Relaxed structures: Fm-3m LaMg3(110) on Fm-3m BaF2(110)

2 cells of LaMg3(110) on 3 of BaF2(110), with [001] along [1-1-2]; the film is strained by +0.9% and +0.9% in the plane and −0.5% along its normal. The learned potential PET-MAD placed the film on the substrate, for up to three pairs of terminations. DFT then relaxed up to 6 Å on each side of the interface, with the rest of the substrate held and the rest of the film rigid, and the same atoms of each slab alone.

The interface (27 Ba, 54 F, 10 La and 30 Mg atoms), relaxed in r2SCAN+rVV10:
121
Lattice="4.3524 6.1552 0 -8.7048 6.1552 0 0 0 44.8" pbc="T T F"
F -6.527 4.73 6.82
F -2.175 4.73 6.82
F 2.177 4.73 6.82
F -6.528 7.579 6.83
F -2.176 7.579 6.83
F 2.176 7.579 6.83
Ba -0.001 0 6.907
Ba -4.354 6.155 6.907
Ba -0.001 6.155 6.907
Ba -2.179 3.079 8.885
Ba 2.174 3.079 8.885
Ba -2.179 9.234 8.885
F 0 1.529 8.965
F -4.354 4.629 8.963
F -0.001 4.629 8.963
F -4.352 7.684 8.965
F 0 7.684 8.965
F -4.354 10.784 8.963
F -2.177 1.545 11.127
F -2.175 4.61 11.127
F 2.177 4.61 11.127
F -6.53 7.7 11.127
F -2.177 7.7 11.127
F -2.176 10.765 11.127
Ba -0.002 0 11.159
Ba -4.354 6.156 11.159
Ba -0.002 6.156 11.159
F 0 1.539 13.325
Ba -2.176 3.078 13.325
Ba 2.176 3.078 13.325
F -4.352 4.616 13.325
F 0 4.616 13.325
F -4.352 7.694 13.325
F 0 7.694 13.325
Ba -2.176 9.233 13.325
F -4.352 10.772 13.325
Ba 0 0 15.501
F -2.176 1.539 15.501
F -6.529 4.616 15.501
F -2.176 4.616 15.501
F 2.176 4.616 15.501
Ba -4.352 6.155 15.501
Ba 0 6.155 15.501
F -6.529 7.694 15.501
F -2.176 7.694 15.501
F 0 1.539 17.677
Ba -2.176 3.078 17.677
Ba 2.176 3.078 17.677
F -4.352 4.616 17.677
F 0 4.616 17.677
F -4.352 7.694 17.677
F 0 7.694 17.677
Ba -2.176 9.233 17.677
F -4.352 10.772 17.677
F -6.523 4.639 19.847
Ba -4.346 6.165 19.836
F -2.179 7.702 19.844
Ba 0.011 0.03 19.867
F -2.177 1.575 19.893
F -2.16 4.619 19.861
F 2.169 4.647 19.864
Ba -0.004 6.172 19.882
F -6.509 7.722 19.856
F 0.101 1.593 21.997
F -4.299 4.62 22.026
F -4.365 7.747 21.979
F -0.066 7.728 22.034
Ba -2.18 9.263 22.02
F -4.337 10.831 22.048
Ba -2.149 3.064 22.061
Ba 2.184 3.152 22.056
F -0.041 4.672 22.133
F 2.237 7.361 23.722
Ba -4.39 6.217 24.103
Ba -8.679 6.187 24.245
F -2.146 10.727 24.237
Ba 0.095 6.237 24.287
F -6.498 7.789 24.273
F -2.307 8.001 24.348
F 2.279 4.413 24.408
F -2.216 5.204 24.896
Mg -2.341 9.415 25.836
La -6.221 9.055 26.38
La -2.27 5.51 27.372
Mg -0.758 2.479 27.451
Mg -5.53 5.815 27.599
Mg 0.156 8.524 27.635
Mg 0.965 5.433 27.757
Mg -4.335 11.675 27.757
Mg -7.388 7.236 29.785
Mg -5.662 9.944 29.892
La -2.276 9.966 29.961
Mg -3.314 3.916 30.117
Mg -0.963 6.971 30.121
La 2.305 7.027 30.142
Mg -0.065 3.941 30.219
Mg -4.258 6.977 30.187
Mg -1.057 2.395 32.739
Mg 1.102 5.448 32.739
Mg -5.41 5.473 32.739
La -2.154 5.46 32.739
La -6.507 8.538 32.739
Mg -3.25 8.525 32.739
Mg 0.024 8.539 32.741
Mg -4.329 11.617 32.741
Mg -3.233 3.918 35.296
Mg -7.585 6.996 35.296
Mg -1.06 6.995 35.294
Mg -5.413 10.072 35.294
Mg 0.03 3.917 35.372
Mg -4.323 6.995 35.372
La 2.204 6.997 35.388
La -2.148 10.075 35.388
Mg 0.027 8.532 37.73
Mg -4.325 11.609 37.73
La -2.149 5.458 37.887
La -6.502 8.535 37.887
Mg -1.1 2.324 38.056
Mg -5.453 5.401 38.056
Mg 1.155 5.513 38.053
Mg -3.197 8.591 38.053

The strained slab of Fm-3m LaMg3(110) alone (10 La and 30 Mg atoms), relaxed in r2SCAN+rVV10:
40
Lattice="4.3524 6.1552 0 -8.7048 6.1552 0 0 0 24" pbc="T T F"
Mg -1.04 2.518 6.614
Mg -5.392 5.595 6.614
Mg 1.193 5.675 6.615
Mg -3.159 8.753 6.615
La -2.099 5.635 6.761
La -6.452 8.713 6.761
Mg 0.077 8.713 6.963
Mg -4.275 11.79 6.963
Mg 0.076 4.097 9.332
Mg -4.276 7.174 9.332
La 2.254 7.174 9.309
La -2.098 10.252 9.309
Mg -3.192 4.089 9.41
Mg -7.544 7.167 9.41
Mg -1.006 7.181 9.411
Mg -5.358 10.258 9.411
Mg -1.008 2.574 12.001
La -2.105 5.638 12.001
Mg 1.152 5.626 12.001
Mg -5.36 5.651 12.001
La -6.457 8.716 12.001
Mg -3.201 8.704 12.001
Mg 0.073 8.718 12.002
Mg -4.279 11.795 12.002
Mg -3.183 4.097 14.558
Mg 0.08 4.095 14.634
Mg -7.535 7.174 14.558
Mg -4.273 7.173 14.634
Mg -1.011 7.173 14.556
La 2.254 7.176 14.649
Mg -5.363 10.251 14.556
La -2.099 10.253 14.649
Mg 0.077 8.71 16.992
Mg -4.275 11.788 16.992
La -2.1 5.636 17.148
La -6.452 8.714 17.148
Mg -1.051 2.502 17.317
Mg -5.403 5.58 17.317
Mg 1.205 5.692 17.314
Mg -3.147 8.769 17.314
